Relaxed surfaces of NiCo2Fe2Al5 (R-3m)

Miller indices refer to the conventional cell with roughly a = 4.0 Å, c = 24.7 Å. A slab's termination, or an adsorbate's site, needn't be the most stable one. Unless it was free, the lattice is the bulk crystal's, which may come from another functional.

A (11-20) slab (25 Al, 10 Co, 10 Fe and 5 Ni atoms), relaxed in RPBE:
50
Lattice="7.0655 0 0 2.3552 8.3188 0 0 0 22.2986" pbc="T T F"
Al 2.357 0.835 6.968
Al 7.064 2.524 6.999
Al 4.71 4.159 7.009
Al 2.356 5.795 6.999
Al 7.064 7.484 6.968
Ni 0 0 7.131
Fe 4.709 1.665 7.121
Co 2.363 3.31 7.147
Co 7.058 5.009 7.147
Fe 4.712 6.654 7.121
Ni 3.533 0 9.125
Al 5.889 0.849 9.101
Fe 1.185 1.66 9.106
Al 3.539 2.516 9.112
Co 5.885 3.315 9.133
Al 1.178 4.159 9.106
Co 3.536 5.004 9.133
Al 5.882 5.803 9.112
Fe 8.235 6.659 9.106
Al 3.532 7.469 9.101
Ni 0 0 11.149
Al 2.351 0.858 11.149
Fe 4.711 1.65 11.149
Al 7.071 2.512 11.149
Co 2.357 3.328 11.149
Al 4.71 4.159 11.149
Co 7.064 4.991 11.149
Al 2.35 5.807 11.149
Fe 4.71 6.669 11.149
Al 7.069 7.461 11.149
Ni 3.533 0 13.174
Al 5.889 0.849 13.198
Fe 1.185 1.66 13.193
Al 3.539 2.516 13.186
Co 5.885 3.315 13.165
Al 1.178 4.159 13.192
Co 3.536 5.004 13.165
Al 5.882 5.803 13.186
Fe 8.235 6.659 13.193
Al 3.532 7.469 13.198
Ni 0 0 15.167
Fe 4.709 1.665 15.178
Co 2.363 3.31 15.152
Co 7.058 5.009 15.152
Fe 4.712 6.654 15.178
Al 2.357 0.835 15.331
Al 7.064 2.524 15.3
Al 4.71 4.159 15.29
Al 2.356 5.795 15.3
Al 7.064 7.484 15.331

A (11-20) slab with H added as an adsorbate (25 Al, 10 Co, 10 Fe, 1 H and 5 Ni atoms), relaxed in RPBE with the first 30 atoms held:
51
Lattice="7.0655 0 0 2.3552 8.3188 0 0 0 22.2986" pbc="T T F"
Al 2.357 0.835 5.718
Al 7.064 2.524 5.749
Al 2.356 5.795 5.749
Al 7.064 7.484 5.718
Al 4.71 4.159 5.759
Ni 0 0 5.881
Fe 4.709 1.665 5.871
Co 2.363 3.31 5.897
Co 7.058 5.009 5.897
Fe 4.712 6.654 5.871
Ni 3.533 0 7.875
Al 5.889 0.849 7.851
Fe 1.185 1.66 7.856
Al 3.539 2.516 7.862
Co 5.885 3.315 7.883
Al 1.178 4.159 7.856
Co 3.536 5.004 7.883
Al 5.882 5.803 7.862
Fe 8.235 6.659 7.856
Al 3.532 7.469 7.851
Ni 0 0 9.899
Al 2.351 0.858 9.899
Fe 4.711 1.65 9.899
Al 7.071 2.512 9.899
Co 2.357 3.328 9.899
Al 4.71 4.159 9.899
Co 7.064 4.991 9.899
Al 2.35 5.807 9.899
Fe 4.71 6.669 9.899
Al 7.069 7.461 9.899
Ni 3.534 0 11.928
Al 5.883 0.845 11.944
Fe 1.179 1.661 11.943
Al 3.527 2.523 11.939
Co 5.882 3.316 11.924
Al 1.177 4.159 11.928
Co 3.538 5.005 11.924
Al 5.894 5.797 11.938
Fe 8.242 6.658 11.943
Al 3.538 7.476 11.942
Fe 4.679 1.668 13.921
Co 2.321 3.342 13.936
Co 7.097 4.976 13.936
Fe 4.741 6.651 13.919
Ni 2.355 8.317 13.913
Al 7.029 2.487 14.03
Al 2.393 5.832 14.029
Al 2.34 0.843 14.085
Al 4.709 4.16 14.059
Al 7.081 7.476 14.085
H 1.266 4.285 14.885

A (11-20) slab with H added as an adsorbate (25 Al, 10 Co, 10 Fe, 1 H and 5 Ni atoms), relaxed in RPBE with the first 30 atoms held:
51
Lattice="7.0655 0 0 2.3552 8.3188 0 0 0 22.2986" pbc="T T F"
Al 2.357 0.835 5.718
Al 7.064 2.524 5.749
Al 2.356 5.795 5.749
Al 7.064 7.484 5.718
Al 4.71 4.159 5.759
Ni 0 0 5.881
Fe 4.709 1.665 5.871
Co 2.363 3.31 5.897
Co 7.058 5.009 5.897
Fe 4.712 6.654 5.871
Ni 3.533 0 7.875
Al 5.889 0.849 7.851
Fe 1.185 1.66 7.856
Al 3.539 2.516 7.862
Co 5.885 3.315 7.883
Al 1.178 4.159 7.856
Co 3.536 5.004 7.883
Al 5.882 5.803 7.862
Fe 8.235 6.659 7.856
Al 3.532 7.469 7.851
Ni 0 0 9.899
Al 2.351 0.858 9.899
Fe 4.711 1.65 9.899
Al 7.071 2.512 9.899
Co 2.357 3.328 9.899
Al 4.71 4.159 9.899
Co 7.064 4.991 9.899
Al 2.35 5.807 9.899
Fe 4.71 6.669 9.899
Al 7.069 7.461 9.899
Ni 3.531 0.003 11.926
Al 5.885 0.856 11.944
Fe 1.186 1.659 11.944
Al 3.539 2.515 11.925
Co 5.885 3.32 11.922
Al 1.185 4.156 11.942
Co 3.543 5.001 11.922
Al 5.891 5.808 11.933
Fe 8.237 6.66 11.946
Al 3.525 7.469 11.944
Ni 7.04 0.013 13.915
Co 2.391 3.293 13.926
Co 7.08 5.004 13.9
Fe 4.708 6.654 13.919
Fe 4.68 1.68 13.958
Al 4.741 4.187 14.022
Al 2.333 0.812 14.062
Al 7.065 2.524 14.061
Al 2.364 5.796 14.057
Al 7.058 7.483 14.089
H 3.656 2.687 14.889

A (11-20) slab with H added as an adsorbate (25 Al, 10 Co, 10 Fe, 1 H and 5 Ni atoms), relaxed in RPBE with the first 30 atoms held:
51
Lattice="7.0655 0 0 2.3552 8.3188 0 0 0 22.2986" pbc="T T F"
Al 2.357 0.835 5.718
Al 7.064 2.524 5.749
Al 2.356 5.795 5.749
Al 7.064 7.484 5.718
Al 4.71 4.159 5.759
Ni 0 0 5.881
Fe 4.709 1.665 5.871
Co 2.363 3.31 5.897
Co 7.058 5.009 5.897
Fe 4.712 6.654 5.871
Ni 3.533 0 7.875
Al 5.889 0.849 7.851
Fe 1.185 1.66 7.856
Al 3.539 2.516 7.862
Co 5.885 3.315 7.883
Al 1.178 4.159 7.856
Co 3.536 5.004 7.883
Al 5.882 5.803 7.862
Fe 8.235 6.659 7.856
Al 3.532 7.469 7.851
Ni 0 0 9.899
Al 2.351 0.858 9.899
Fe 4.711 1.65 9.899
Al 7.071 2.512 9.899
Co 2.357 3.328 9.899
Al 4.71 4.159 9.899
Co 7.064 4.991 9.899
Al 2.35 5.807 9.899
Fe 4.71 6.669 9.899
Al 7.069 7.461 9.899
Al 5.898 0.842 11.949
Fe 1.19 1.653 11.946
Al 3.544 2.519 11.933
Co 5.884 3.313 11.92
Al 8.234 4.154 11.94
Co 3.53 5.002 11.921
Al 5.873 5.805 11.932
Fe 8.234 6.657 11.947
Al 3.533 7.466 11.934
Ni 5.889 8.318 11.929
Fe 4.735 1.668 13.926
Co 2.361 3.303 13.896
Co 7.025 5.021 13.897
Ni 2.378 8.293 13.944
Al 4.699 4.164 14.045
Al 2.324 5.759 14.027
Fe 4.667 6.677 13.965
Al 2.395 0.86 14.058
Al 7.078 2.526 14.053
Al 7.057 7.485 14.094
H 3.672 7.664 14.925

A (11-20) slab with H added as an adsorbate (25 Al, 10 Co, 10 Fe, 1 H and 5 Ni atoms), relaxed in RPBE with the first 30 atoms held:
51
Lattice="7.0655 0 0 2.3552 8.3188 0 0 0 22.2986" pbc="T T F"
Al 2.357 0.835 5.718
Al 7.064 2.524 5.749
Al 2.356 5.795 5.749
Al 7.064 7.484 5.718
Al 4.71 4.159 5.759
Ni 0 0 5.881
Fe 4.709 1.665 5.871
Co 2.363 3.31 5.897
Co 7.058 5.009 5.897
Fe 4.712 6.654 5.871
Ni 3.533 0 7.875
Al 5.889 0.849 7.851
Fe 1.185 1.66 7.856
Al 3.539 2.516 7.862
Co 5.885 3.315 7.883
Al 1.178 4.159 7.856
Co 3.536 5.004 7.883
Al 5.882 5.803 7.862
Fe 8.235 6.659 7.856
Al 3.532 7.469 7.851
Ni 0 0 9.899
Al 2.351 0.858 9.899
Fe 4.711 1.65 9.899
Al 7.071 2.512 9.899
Co 2.357 3.328 9.899
Al 4.71 4.159 9.899
Co 7.064 4.991 9.899
Al 2.35 5.807 9.899
Fe 4.71 6.669 9.899
Al 7.069 7.461 9.899
Ni 3.538 0.008 11.932
Al 5.898 0.85 11.938
Al 3.535 2.522 11.936
Co 5.885 3.321 11.922
Al 8.243 4.165 11.935
Co 3.536 5.001 11.921
Al 5.883 5.809 11.929
Fe 8.243 6.665 11.94
Al 3.543 7.467 11.939
Fe 1.184 1.661 11.954
Fe 4.721 1.643 13.929
Co 2.325 3.301 13.9
Co 7.049 5.008 13.884
Fe 4.709 6.628 13.927
Ni 2.373 8.295 13.904
Al 7.033 2.523 14.049
Al 4.699 4.127 14.047
Al 2.364 0.826 14.091
Al 2.352 5.783 14.051
Al 7.065 7.474 14.078
H 5.381 2.327 15.189

A (11-20) slab with N added as an adsorbate (25 Al, 10 Co, 10 Fe, 1 N and 5 Ni atoms), relaxed in RPBE with the first 30 atoms held:
51
Lattice="7.0655 0 0 2.3552 8.3188 0 0 0 22.2986" pbc="T T F"
Al 2.357 0.835 5.718
Al 7.064 2.524 5.749
Al 2.356 5.795 5.749
Al 7.064 7.484 5.718
Al 4.71 4.159 5.759
Ni 0 0 5.881
Fe 4.709 1.665 5.871
Co 2.363 3.31 5.897
Co 7.058 5.009 5.897
Fe 4.712 6.654 5.871
Ni 3.533 0 7.875
Al 5.889 0.849 7.851
Fe 1.185 1.66 7.856
Al 3.539 2.516 7.862
Co 5.885 3.315 7.883
Al 1.178 4.159 7.856
Co 3.536 5.004 7.883
Al 5.882 5.803 7.862
Fe 8.235 6.659 7.856
Al 3.532 7.469 7.851
Ni 0 0 9.899
Al 2.351 0.858 9.899
Fe 4.711 1.65 9.899
Al 7.071 2.512 9.899
Co 2.357 3.328 9.899
Al 4.71 4.159 9.899
Co 7.064 4.991 9.899
Al 2.35 5.807 9.899
Fe 4.71 6.669 9.899
Al 7.069 7.461 9.899
Al 5.919 0.833 11.909
Al 3.533 2.518 11.881
Al 8.224 4.171 11.918
Co 3.528 4.983 11.948
Al 5.889 5.807 11.928
Al 3.525 7.465 11.94
Ni 3.54 0.022 11.961
Fe 1.203 1.673 11.978
Co 5.863 3.3 11.956
Fe 8.237 6.663 11.95
Ni 7.047 0.016 13.918
Co 7.071 4.996 13.897
Fe 4.713 6.648 13.913
Fe 4.664 1.688 13.975
Al 7.051 2.524 14.05
Co 2.384 3.296 13.961
Al 2.311 0.762 14.127
Al 4.756 4.222 14.084
Al 2.36 5.828 14.066
Al 7.056 7.46 14.101
N 3.546 2.462 14.994

A (11-20) slab with N added as an adsorbate (25 Al, 10 Co, 10 Fe, 1 N and 5 Ni atoms), relaxed in RPBE with the first 30 atoms held:
51
Lattice="7.0655 0 0 2.3552 8.3188 0 0 0 22.2986" pbc="T T F"
Al 2.357 0.835 5.718
Al 7.064 2.524 5.749
Al 2.356 5.795 5.749
Al 7.064 7.484 5.718
Al 4.71 4.159 5.759
Ni 0 0 5.881
Fe 4.709 1.665 5.871
Co 2.363 3.31 5.897
Co 7.058 5.009 5.897
Fe 4.712 6.654 5.871
Ni 3.533 0 7.875
Al 5.889 0.849 7.851
Fe 1.185 1.66 7.856
Al 3.539 2.516 7.862
Co 5.885 3.315 7.883
Al 1.178 4.159 7.856
Co 3.536 5.004 7.883
Al 5.882 5.803 7.862
Fe 8.235 6.659 7.856
Al 3.532 7.469 7.851
Ni 0 0 9.899
Al 2.351 0.858 9.899
Fe 4.711 1.65 9.899
Al 7.071 2.512 9.899
Co 2.357 3.328 9.899
Al 4.71 4.159 9.899
Co 7.064 4.991 9.899
Al 2.35 5.807 9.899
Fe 4.71 6.669 9.899
Al 7.069 7.461 9.899
Al 5.869 0.845 11.941
Fe 1.152 1.668 11.93
Co 5.858 3.303 11.945
Al 1.177 4.158 11.903
Co 3.561 5.013 11.945
Fe 8.266 6.648 11.93
Al 3.55 7.471 11.941
Ni 5.887 8.318 11.914
Al 3.513 2.518 11.952
Al 5.906 5.798 11.952
Co 2.293 3.397 13.885
Co 7.125 4.917 13.885
Ni 2.354 8.316 13.864
Fe 4.543 1.476 13.96
Al 4.709 4.157 14.043
Fe 4.875 6.839 13.96
Al 2.09 1.062 14.138
Al 6.937 2.497 14.067
Al 2.481 5.817 14.067
Al 7.326 7.253 14.138
N 5.886 8.317 14.653
